Relaxed structures: P213 CoSi(110) on P42/mnm TaO2(100)

4 cells of CoSi(110) on 8 of TaO2(100), with [1-1-1] along [01-2]; the film is strained by +5.0% and −0.7% in the plane and −1.2% along its normal. The learned potential PET-MAD placed the film on the substrate, for up to three pairs of terminations. DFT then relaxed up to 6 Å on each side of the interface, with the rest of the substrate held and the rest of the film rigid, and the same atoms of each slab alone.

The strained slab of P213 CoSi(110) alone (64 Co and 64 Si atoms), relaxed in r2SCAN+rVV10:
128
Lattice="5.7068 4.948 0 -11.4136 9.896 0 0 0 25.6" pbc="T T F"
Si 1.224 4.668 6.95
Si -3.057 5.905 6.95
Si -7.337 7.142 6.95
Si -5.91 13.327 6.95
Si -0.267 2.525 7.517
Co 3.249 3.494 7.539
Co -1.031 4.731 7.539
Co -5.311 5.968 7.539
Si 1.159 8.71 7.517
Si -3.121 9.947 7.517
Si -7.401 11.184 7.517
Co -3.884 12.153 7.539
Co -2.566 2.683 8.141
Co -1.14 8.868 8.141
Co -5.42 10.105 8.141
Co -9.7 11.342 8.141
Co 5.019 5.313 8.296
Co 0.739 6.55 8.296
Co -3.542 7.787 8.296
Co -7.822 9.024 8.296
Si 2.794 5.446 8.786
Si -1.486 6.683 8.786
Si -5.766 7.92 8.786
Si -10.046 9.157 8.786
Co 1.055 3.903 9.089
Co -3.225 5.14 9.089
Co -1.798 11.325 9.089
Co -6.078 12.562 9.089
Si 2.968 2.65 9.581
Si -1.312 3.887 9.581
Si -5.592 5.124 9.581
Si -4.166 11.309 9.581
Si 0.471 1.696 9.942
Si 1.898 7.88 9.942
Si -2.382 9.117 9.942
Si -6.662 10.354 9.942
Co -1.752 1.639 10.508
Si 4.809 4.398 10.49
Si 0.529 5.635 10.49
Si -3.751 6.872 10.49
Co -0.325 7.824 10.508
Si -8.031 8.109 10.49
Co -4.605 9.061 10.508
Co -8.885 10.298 10.508
Co 2.463 4.427 11.154
Co -1.817 5.664 11.154
Co -6.097 6.901 11.154
Co -4.67 13.086 11.154
Co 0.007 3.498 11.403
Co -4.273 4.734 11.403
Co -2.846 10.919 11.403
Co -7.126 12.156 11.403
Co 0.337 0.797 12.04
Si 2.049 2.301 12.017
Si -2.231 3.538 12.017
Co 1.764 6.982 12.04
Co -2.517 8.219 12.04
Co -6.797 9.456 12.04
Si -0.805 9.723 12.017
Si -5.085 10.96 12.017
Si 3.683 5.739 12.615
Si -0.597 6.976 12.615
Si -4.877 8.213 12.615
Si -9.157 9.45 12.615
Si 1.201 4.817 13.004
Si -3.079 6.054 13.004
Si -7.359 7.291 13.004
Si -5.932 13.476 13.004
Si -0.187 2.523 13.564
Co 3.247 3.505 13.55
Co -1.034 4.742 13.55
Co -5.314 5.979 13.55
Si 1.24 8.708 13.564
Si -3.04 9.945 13.564
Si -7.32 11.182 13.564
Co -3.887 12.164 13.55
Co -2.522 2.578 14.174
Co -1.096 8.763 14.174
Co -5.376 10 14.174
Co -9.656 11.237 14.174
Co 4.991 5.356 14.421
Co 0.711 6.593 14.421
Co -3.569 7.83 14.421
Co -7.849 9.067 14.421
Co 1.056 3.906 15.073
Co -3.224 5.143 15.073
Si 2.761 5.378 15.082
Si -1.519 6.615 15.082
Si -5.799 7.852 15.082
Si -10.079 9.089 15.082
Co -1.797 11.328 15.073
Co -6.077 12.565 15.073
Si 2.978 2.673 15.656
Si -1.302 3.91 15.656
Si -5.582 5.147 15.656
Si -4.155 11.332 15.656
Si 0.488 1.715 16.023
Si 1.914 7.9 16.023
Si -2.366 9.137 16.023
Si -6.646 10.374 16.023
Co -1.748 1.652 16.516
Co -0.321 7.837 16.516
Co -4.601 9.074 16.516
Co -8.881 10.311 16.516
Si 4.815 4.334 16.759
Si 0.535 5.571 16.759
Si -3.745 6.808 16.759
Si -8.025 8.045 16.759
Co 2.505 4.452 17.262
Co -1.775 5.689 17.262
Co -6.055 6.926 17.262
Co -4.628 13.111 17.262
Co -0.044 3.447 17.419
Co -4.324 4.684 17.419
Co -2.897 10.87 17.419
Co -7.177 12.107 17.419
Co 0.358 0.804 18.067
Si 2.015 2.34 18.059
Si -2.265 3.577 18.059
Co 1.784 6.989 18.067
Co -2.496 8.226 18.067
Co -6.776 9.463 18.067
Si -0.838 9.762 18.059
Si -5.118 10.999 18.059
Si 3.773 5.87 18.623
Si -0.507 7.107 18.623
Si -4.787 8.345 18.623
Si -9.067 9.582 18.623
